Relaxed structures: amorphous Co80B13Y7

A learned potential made each cell by melting and quenching, and DFT then relaxed it at 0 K.

A cell of the glass, with its volume free (13 B, 80 Co and 7 Y atoms), relaxed in r2SCAN:
100
Lattice="10.4341 0 0 0 10.4341 0 0 0 10.4341" pbc="T T T"
Co 0.733 6.538 0.046
B 7.294 8.612 0.047
Co 3.354 2.361 0.399
Co 1.076 9.047 0.38
Y 0.755 3.665 0.504
Co 4.709 0.431 0.622
Co 8.276 2.223 0.857
Co 10.431 0.921 0.973
Co 5.561 8.604 0.962
B 9.286 6.259 1.121
Co 7.227 6.709 1.14
Co 4.864 6.354 1.25
B 9.749 9.469 1.234
Co 2.407 0.521 1.46
Co 8.285 4.467 1.524
Co 6.808 0.366 1.681
Co 5.418 2.285 1.814
Co 3.755 4.218 1.823
Co 2.16 5.818 1.929
Co 8.049 8.811 2.033
Co 10.349 7.684 2.234
Y 3.007 8.259 2.291
Co 6.156 4.914 2.527
Co 0.044 5.315 2.493
Co 0.638 9.907 2.742
Co 4.733 0.01 2.938
Co 9.04 0.694 2.931
Co 1.038 1.792 2.988
Co 3.409 2.095 2.962
Co 9.6 3.083 2.969
Co 7.205 2.52 3.107
Co 8.503 6.362 3.2
B 4.808 3.552 3.418
Co 1.713 4.007 3.687
B 7.926 4.337 3.67
Co 3.95 5.625 3.814
Y 6.097 7.759 3.792
Co 7.03 0.155 3.99
Co 2.649 0.014 4.078
Co 1.561 6.353 4.229
Co 8.948 8.605 4.207
Co 5.283 1.755 4.54
Co 0.928 8.58 4.506
B 2.275 1.959 4.664
Co 9.904 4.684 4.67
Co 5.99 4.156 4.835
B 8.96 0.029 4.9
Co 0.387 0.695 4.942
Co 3.566 3.452 5.094
Co 7.753 5.58 5.311
Co 3.504 8.054 5.279
Co 4.884 9.997 5.301
Co 9.922 6.889 5.499
Co 0.854 2.868 5.737
Y 8.276 2.46 5.756
Co 3.126 5.757 6.049
Co 5.562 6.328 6.094
Co 7.47 9.797 6.064
Co 3.407 1.192 6.247
Co 1.905 9.798 6.214
B 4.699 4.523 6.382
Co 7.942 7.569 6.411
Co 0.899 5.169 6.495
Co 1.509 7.531 6.49
Co 9.856 9.381 6.562
Co 5.129 2.666 6.871
Co 5.774 8.414 6.944
B 3.861 7.272 7.222
Co 5.923 0.536 7.288
Co 0.541 1.058 7.336
Co 6.684 4.379 7.251
Co 8.992 5.267 7.261
Co 3.873 9.419 7.537
B 2.462 0.405 7.933
Co 10.235 3.424 7.879
Co 8.239 0.861 8.034
B 6.721 2.379 8.032
Y 2.642 3.383 8.022
Co 4.438 5.483 8.123
Co 9.999 7.303 8.111
Co 2.119 6.386 8.374
Co 1.611 8.82 8.423
Co 7.936 9.033 8.366
B 0.366 5.402 8.628
Co 4.185 1.117 8.816
Y 6.899 6.626 8.834
Co 8.178 3.349 9.002
Co 10.102 9.813 9.008
Co 5.771 9.547 9.233
Co 4.216 7.541 9.294
Co 9.836 1.732 9.381
Co 1.634 0.864 9.667
Co 6.572 1.37 9.778
Co 9.119 5.339 9.759
Co 3.281 9.553 9.933
Y 5.714 3.949 10.131
B 2.374 7.568 10.073
Co 3.206 5.522 10.28
Co 9.169 7.944 10.381
Co 8.351 10.351 10.427

A cell of the glass, with its volume free (13 B, 80 Co and 7 Y atoms), relaxed in r2SCAN:
100
Lattice="10.4455 0 0 0 10.4455 0 0 0 10.4455" pbc="T T T"
Co 7.689 8.645 0.001
Y 8.996 6.062 0.192
Co 2.493 5.264 0.267
Co 1.445 9.528 0.337
Co 0.286 1.623 0.551
Co 3.849 9.99 0.587
Co 6.601 4.803 0.73
Co 4.608 6.031 0.8
Co 6.171 0.013 0.857
B 2.223 0.828 0.942
Co 5.354 8.241 0.86
Co 0.543 3.885 1.22
Co 6.109 2.346 1.304
B 3.253 3.599 1.379
Co 10.143 8.315 1.425
Co 8.493 3.179 1.547
Co 4.017 1.661 1.799
B 9.259 1.262 1.915
Co 8.432 9.818 1.945
Co 7.335 7.704 2.074
Co 0.527 6.106 2.153
Y 2.781 7.612 2.236
Co 0.355 0.045 2.355
Co 4.904 4.203 2.409
Co 1.856 2.199 2.53
Co 2.401 4.661 2.721
Co 7.502 1.342 2.833
B 6.792 3.425 2.839
Co 2.61 10.28 2.752
Co 7.3 5.356 2.86
Co 5.323 6.58 2.892
Co 9.407 4.697 3.134
Y 5.501 9.699 3.319
B 0.729 3.948 3.352
Co 9.194 7.111 3.403
Co 10.046 2.243 3.455
B 3.594 3.151 3.662
Co 0.574 8.565 3.723
Co 5.454 2.357 3.951
Co 3.822 5.286 4.305
Co 7.005 7.226 4.432
Co 3.541 1.167 4.64
Co 7.78 2.895 4.554
Co 1.805 3.043 4.744
Co 2.801 8.995 4.715
Y 8.981 10.194 4.692
Co 1.268 0.567 4.75
Co 6.004 4.752 4.816
Y 1.144 6.123 5.117
Co 4.625 7.36 5.073
Co 8.422 5.487 5.15
Co 9.914 3.679 5.361
Co 6.484 0.747 5.601
Co 3.943 3.382 5.822
B 5.925 2.78 5.911
Co 4.722 9.676 5.891
B 0.405 1.982 6.017
Co 8.929 7.625 5.967
Co 0.889 8.709 6.084
Co 6.736 8.718 6.112
Co 7.403 3.977 6.61
Co 3.964 5.586 6.592
Co 8.93 1.923 6.737
Co 6.345 6.337 6.783
Co 2.637 10.127 6.755
Co 2.268 1.952 6.89
Co 1.275 4.083 6.871
Co 4.527 1.332 7.044
Co 3.34 7.876 7.003
B 8.391 6.016 7.231
Co 8.226 10.084 7.298
Co 0.222 0.29 7.374
B 9.808 8.772 7.426
Co 6.756 1.726 7.644
Co 9.543 4.452 7.621
Co 5.259 3.591 7.926
Co 10.308 6.79 7.945
B 8.161 3.105 8.238
Co 2.154 6.321 8.211
Co 7.98 7.777 8.203
Co 2.929 4.095 8.403
Co 1.503 8.756 8.4
Y 5.411 9.394 8.518
B 3.509 2.255 8.619
Co 0.683 2.368 8.664
Co 7.216 5.068 8.694
Co 4.514 5.854 8.834
Co 2.651 0.456 9.004
Co 0.76 4.718 9.295
B 0.634 0.277 9.378
Co 9.846 8.87 9.472
Co 4.955 1.462 9.735
Co 6.859 2.972 9.742
Co 6.319 6.911 9.715
Y 8.452 0.814 9.799
Co 3.337 7.86 9.811
Co 9.278 3.486 9.851
Co 4.565 3.804 10.239
Co 1.06 7.137 10.207
Co 2.437 2.6 10.373

A cell of the glass, with its volume free (13 B, 80 Co and 7 Y atoms), relaxed in r2SCAN:
100
Lattice="10.4421 0 0 0 10.4421 0 0 0 10.4421" pbc="T T T"
B 3.172 3.706 0.023
Co 1.03 0.448 0.104
Co 9.943 6.764 0.116
Co 3.308 1.707 0.236
Co 5.988 1.862 0.156
Co 9.8 4.263 0.215
Co 1.712 5.516 0.578
Co 4.145 5.312 0.703
B 6.367 8.763 0.706
Co 5.005 10.29 0.73
Co 8.073 5.65 0.826
B 2.799 10.32 1.002
Co 9.987 9.02 1.14
Co 7.784 10.212 1.131
Co 6.319 4.197 1.201
Co 7.921 2.084 1.316
Co 6.087 6.776 1.367
Co 0.215 2.579 1.512
B 1.954 1.346 1.717
Co 1.185 7.559 1.826
Co 4.616 2.804 1.929
Co 2.359 3.495 1.903
Co 8.255 7.738 1.919
Y 3.764 8.08 1.981
Co 9.749 0.621 2.24
Co 8.517 3.816 2.464
Co 1.435 9.925 2.544
Co 6.338 8.993 2.642
Co 3.711 0.574 2.681
Co 6.08 1.003 2.7
Co 2.455 5.675 2.869
Co 4.835 5.258 2.954
Y 10.099 5.839 3.056
B 8.225 9.724 3.101
Co 7.198 5.701 3.223
Co 6.409 3.256 3.419
Co 10.111 8.799 3.569
Co 1.922 1.783 3.707
Co 10.156 2.825 3.71
B 5.01 9.77 3.776
Co 8.146 1.466 3.882
Co 3.95 3.31 4.235
Co 5.602 7.266 4.215
Co 1.659 7.747 4.214
Co 7.961 7.914 4.185
Co 1.598 4.066 4.34
Co 10.402 0.68 4.55
Co 6.812 10.155 4.708
Co 3.531 6.163 4.837
B 8.807 9.83 4.815
Co 2.113 10.125 4.883
Co 4.337 0.702 5.024
Co 3.821 8.607 4.991
Co 5.733 4.77 5.123
B 1.442 5.95 5.107
Co 6.146 2.079 5.488
Y 8.451 4.019 5.501
Co 9.893 6.99 5.647
Co 7.271 6.447 5.754
Co 2.708 2.177 5.97
Co 0.471 2.722 6.001
Co 0.096 9.221 6.042
B 0.977 0.651 6.38
Co 2.568 4.542 6.424
Co 8.234 8.588 6.37
Co 0.3 5.132 6.601
Co 4.706 3.546 6.826
B 4.554 1.487 6.965
Y 5.617 9.415 7.008
Y 8.641 0.924 7.082
Y 2.031 7.576 7.137
Co 2.908 0.145 7.155
Y 4.835 6.218 7.347
Co 6.873 4.365 7.693
B 1.322 3.642 7.832
Co 7.267 7.104 7.941
Co 0.861 1.634 8.135
Co 6.204 2.115 8.111
Co 9.702 7.818 8.148
Co 0.876 9.791 8.214
Co 3.194 2.481 8.325
Co 9.711 3.508 8.262
B 7.966 9.038 8.291
Co 2.896 4.81 8.777
Co 8.707 5.572 8.788
Co 4.643 0.601 8.939
Co 0.658 5.525 8.892
B 2.396 0.756 9.062
Co 6.929 10.346 9.443
Co 5.035 3.724 9.501
Co 9.413 9.858 9.544
Co 5.265 8.145 9.627
Co 3.11 9.39 9.596
Co 7.661 3.476 9.703
Co 6.31 5.759 9.718
Co 3.236 6.968 9.724
Co 1.331 3.115 9.899
Co 1.162 8.182 9.929
Co 9.449 1.758 9.97
Co 7.849 7.96 10.036

A cell of the glass, with its volume free (13 B, 80 Co and 7 Y atoms), relaxed in r2SCAN:
100
Lattice="10.4655 0 0 0 10.4655 0 0 0 10.4655" pbc="T T T"
Co 7.268 4.561 0.019
Co 9.249 7.832 0.091
Co 7.446 9.404 0.158
Co 5.675 0.434 0.259
Co 1.075 0.554 0.291
Y 2.581 6.702 0.281
Co 5.516 2.899 0.366
Co 3.11 3.964 0.421
Co 1.035 2.798 0.871
Co 7.897 1.303 1.01
Co 3.475 1.576 1.097
Co 9.2 3.318 1.142
Co 9.058 5.837 1.296
Co 5.204 5.537 1.363
Co 9.57 10.045 1.385
B 7.109 6.008 1.568
B 10.005 1.574 1.741
Co 2.173 9.391 1.664
Co 7.732 7.967 2.004
Co 0.715 4.944 2.064
Y 4.884 9.208 2.147
Co 5.863 1.555 2.319
Co 7.113 3.998 2.279
Co 4.537 3.611 2.469
Co 1.387 0.934 2.606
Co 2.35 3.251 2.693
B 6.017 6.804 2.653
B 9.219 4.536 2.785
Y 0.109 7.892 2.781
Co 7.629 10.101 2.832
Co 7.98 1.915 3.388
Co 10.321 2.965 3.38
Co 8.069 6.175 3.458
Y 3.297 6.389 3.513
Co 9.849 0.473 3.589
Co 2.413 9.128 4.004
Co 5.967 5.329 4.095
Co 5.928 2.94 4.177
Co 6.513 7.965 4.159
Y 3.554 1.295 4.393
Co 10.202 5.513 4.436
Co 8.179 3.998 4.462
Co 6.156 0.365 4.641
Co 1.817 4.203 4.656
Co 8.839 7.978 4.907
Co 4.512 8.965 4.968
Co 0.98 1.752 5.117
Co 4.204 4.222 5.149
Co 8.352 10.236 5.229
Co 0.586 9.818 5.27
B 7.152 2.121 5.441
B 0.001 3.635 5.371
Co 9.154 2.06 5.566
Co 0.945 7.373 5.636
Co 7.479 6.308 5.824
Co 5.07 6.846 5.877
Co 6.754 4.064 6.257
Co 2.901 5.921 6.265
Co 6.621 8.935 6.271
B 9.566 8.99 6.433
Co 5.181 2.412 6.518
Co 2.741 8.696 6.479
Co 9.108 4.573 6.561
Co 4.657 0.02 6.749
Co 0.866 5.062 6.708
Co 2.688 3.219 6.773
Co 1.934 0.619 6.946
Co 7.059 0.798 6.929
Co 9.549 6.912 7.034
B 4.76 8.528 7.189
Co 9.58 0.536 7.31
Co 0.386 2.701 7.343
Co 4.859 4.844 7.331
B 3.571 1.567 7.547
Co 0.592 9.115 7.703
Co 8.458 2.743 7.773
Co 6.32 7.188 7.916
Co 1.548 7.025 8.03
Co 8.328 8.887 8.082
Co 7.561 5.324 8.176
Co 3.923 6.981 8.173
Co 2.616 4.928 8.5
B 0.752 0.564 8.62
Co 6.437 3.312 8.634
Co 6.085 9.536 8.586
Co 5.289 1.274 8.71
B 8.564 6.977 8.799
B 10.207 7.63 8.827
Co 4.065 3.168 8.879
Co 1.965 2.207 9.073
Co 7.612 0.96 9.156
Y 3.193 9.841 9.209
Y 10.238 4.861 9.397
Co 9.909 1.973 9.575
Co 5.115 5.36 9.556
Co 9.57 10.126 9.569
B 8.126 2.838 9.899
Co 5.179 7.95 9.989
Co 7.147 6.866 10.194
Co 0.851 8.713 10.21
